Relaxed structures: F-43m InAs(110) on P21/m HfSe3(001)

3 cells of InAs(110) on 4 of HfSe3(001), with [1-1-2] along [010]; the film is strained by +2.0% and −0.1% in the plane and −0.5% along its normal. The learned potential PET-MAD placed the film on the substrate, for up to three pairs of terminations. DFT then relaxed up to 6 Å on each side of the interface, with the rest of the substrate held and the rest of the film rigid, and the same atoms of each slab alone.

The interface (33 As, 24 Hf, 33 In and 72 Se atoms), relaxed in r2SCAN+rVV10:
162
Lattice="7.4461 0 0 0 10.7531 0 0 0 64" pbc="T T F"
Se 0.925 2.143 7.012
Se 4.648 2.143 7.012
Se 0.932 5.163 6.991
Se 4.656 5.163 6.991
Se 0.925 7.519 7.012
Se 4.648 7.519 7.012
Se 0.932 10.54 6.991
Se 4.656 10.54 6.991
Hf 2.79 0.96 8.613
Hf 6.513 0.96 8.613
Hf 2.79 6.336 8.613
Hf 6.513 6.336 8.613
Se 2.792 3.65 9.602
Se 6.516 3.65 9.602
Se 2.792 9.026 9.602
Se 6.516 9.026 9.602
Se 0.93 0.956 10.582
Se 4.653 0.956 10.582
Se 0.93 6.333 10.582
Se 4.653 6.333 10.582
Hf 0.931 3.645 11.569
Hf 4.654 3.645 11.569
Hf 0.931 9.022 11.569
Hf 4.654 9.022 11.569
Se 2.792 2.452 13.167
Se 6.515 2.452 13.167
Se 2.792 4.816 13.199
Se 6.515 4.816 13.199
Se 2.792 7.828 13.167
Se 6.515 7.828 13.167
Se 2.792 10.193 13.199
Se 6.515 10.193 13.199
Se 0.931 1.014 16.41
Se 4.654 1.014 16.41
Se 0.931 3.378 16.442
Se 4.654 3.378 16.442
Se 0.931 6.39 16.41
Se 4.654 6.39 16.41
Se 0.931 8.754 16.442
Se 4.654 8.754 16.442
Hf 2.792 2.184 18.04
Hf 6.515 2.184 18.04
Hf 2.792 7.561 18.04
Hf 6.515 7.561 18.04
Se 2.792 4.875 19.018
Se 6.515 4.875 19.018
Se 2.792 10.252 19.018
Se 6.515 10.252 19.018
Se 0.931 2.185 20.006
Se 4.654 2.185 20.006
Se 0.931 7.561 20.006
Se 4.654 7.561 20.006
Hf 0.931 4.876 20.985
Hf 4.654 4.876 20.985
Hf 0.931 10.253 20.985
Hf 4.654 10.253 20.985
Se 2.792 0.67 22.614
Se 6.515 0.67 22.614
Se 2.792 3.683 22.582
Se 6.515 3.683 22.582
Se 2.792 6.047 22.614
Se 6.515 6.047 22.614
Se 2.792 9.059 22.582
Se 6.515 9.059 22.582
Se 0.931 2.244 25.825
Se 4.654 2.244 25.825
Se 0.931 7.621 25.825
Se 4.654 7.621 25.825
Se 0.931 4.609 25.857
Se 4.654 4.609 25.857
Se 0.931 9.985 25.857
Se 4.654 9.985 25.857
Hf 2.792 3.415 27.455
Hf 6.515 3.415 27.455
Hf 2.792 8.792 27.455
Hf 6.515 8.792 27.455
Se 2.793 0.722 28.444
Se 6.516 0.737 28.441
Se 2.79 6.091 28.424
Se 6.517 6.122 28.431
Se 0.936 3.416 29.424
Se 4.648 3.414 29.422
Se 0.926 8.794 29.423
Se 4.66 8.796 29.423
Hf 0.929 0.732 30.415
Hf 4.659 0.73 30.415
Hf 0.936 6.106 30.401
Hf 4.646 6.11 30.388
Se 6.489 4.85 31.87
Se 2.813 7.369 31.867
Se 2.805 1.968 31.971
Se 6.509 10.245 31.964
Se 6.527 1.854 32.099
Se 2.775 5.019 32.149
Se 2.777 10.355 32.102
Se 6.539 7.196 32.174
As 4.725 0.702 35.18
As 7.238 4.258 35.167
As 2.243 7.873 35.196
In 7.378 6.803 35.803
In 4.925 3.227 35.852
In 2.43 10.402 35.86
In 0.847 3.494 37.471
In 3.316 7.074 37.471
As 5.804 7.984 37.532
In 5.807 10.651 37.454
As 0.836 0.829 37.557
As 3.331 4.409 37.553
As 4.599 0.799 39.651
In 4.592 3.468 39.694
As 7.078 4.393 39.66
In 7.065 7.062 39.683
As 2.11 7.974 39.662
In 2.108 10.642 39.692
As 0.853 0.815 41.811
In 0.856 3.48 41.812
As 3.335 4.399 41.811
In 3.338 7.064 41.812
As 5.817 7.984 41.811
In 5.82 10.648 41.812
As 4.576 0.815 43.953
In 4.579 3.48 43.953
As 7.058 4.399 43.953
In 7.061 7.064 43.953
As 2.094 7.984 43.953
In 2.097 10.648 43.953
As 0.853 0.815 46.094
In 0.856 3.48 46.094
As 3.335 4.399 46.094
In 3.338 7.064 46.094
As 5.817 7.984 46.094
In 5.82 10.648 46.094
As 4.576 0.815 48.236
In 4.579 3.48 48.236
As 7.058 4.399 48.236
In 7.061 7.064 48.236
As 2.094 7.984 48.236
In 2.097 10.648 48.236
As 0.853 0.815 50.377
In 0.856 3.48 50.377
As 3.335 4.399 50.377
In 3.338 7.064 50.377
As 5.817 7.984 50.377
In 5.82 10.648 50.377
As 4.599 0.797 52.537
In 4.591 3.466 52.486
As 7.081 4.381 52.537
In 7.074 7.05 52.486
As 2.117 7.965 52.537
In 2.11 10.635 52.486
As 0.843 0.82 54.631
As 3.325 4.404 54.631
As 5.807 7.989 54.631
In 0.85 3.483 54.735
In 3.332 7.068 54.735
In 5.814 10.652 54.735
In 4.93 3.21 56.304
In 7.412 6.795 56.304
In 2.448 10.379 56.304
As 4.733 0.692 57.029
As 7.215 4.276 57.029
As 2.251 7.86 57.029

The strained slab of F-43m InAs(110) alone (33 As and 33 In atoms), relaxed in r2SCAN+rVV10:
66
Lattice="7.4461 0 0 0 10.7531 0 0 0 35.84" pbc="T T F"
As 4.744 0.698 6.98
As 7.226 4.282 6.98
As 2.262 7.867 6.98
In 4.946 3.214 7.705
In 7.428 6.798 7.705
In 2.464 10.383 7.705
In 0.857 3.485 9.269
In 3.339 7.069 9.269
In 5.821 10.654 9.269
As 0.856 0.82 9.386
As 3.338 4.404 9.386
As 5.82 7.989 9.386
As 4.612 0.799 11.473
In 4.603 3.469 11.527
As 7.094 4.383 11.473
In 7.085 7.053 11.527
As 2.13 7.968 11.473
In 2.121 10.637 11.526
As 0.863 0.818 13.637
In 0.866 3.483 13.638
As 3.345 4.403 13.637
In 3.348 7.068 13.638
As 5.827 7.987 13.637
In 5.83 10.652 13.638
As 4.586 0.818 15.779
In 4.589 3.483 15.779
As 7.068 4.403 15.779
In 7.071 7.068 15.779
As 2.104 7.987 15.779
In 2.107 10.652 15.779
As 0.863 0.818 17.92
In 0.866 3.483 17.921
As 3.345 4.403 17.92
In 3.348 7.068 17.921
As 5.827 7.987 17.92
In 5.83 10.652 17.921
As 4.586 0.818 20.062
In 4.589 3.483 20.062
As 7.068 4.403 20.062
In 7.071 7.068 20.062
As 2.104 7.987 20.062
In 2.107 10.652 20.062
As 0.863 0.818 22.203
In 0.866 3.483 22.204
As 3.345 4.403 22.203
In 3.348 7.068 22.204
As 5.827 7.987 22.203
In 5.83 10.652 22.204
In 4.602 3.47 24.312
In 7.084 7.054 24.312
In 2.12 10.638 24.312
As 4.609 0.8 24.363
As 7.091 4.385 24.363
As 2.127 7.969 24.363
As 0.853 0.824 26.457
As 3.335 4.408 26.457
As 5.817 7.992 26.457
In 0.861 3.487 26.561
In 3.343 7.071 26.561
In 5.825 10.656 26.561
In 4.94 3.214 28.13
In 7.422 6.798 28.13
In 2.458 10.383 28.13
As 4.744 0.695 28.855
As 7.226 4.279 28.855
As 2.262 7.864 28.855
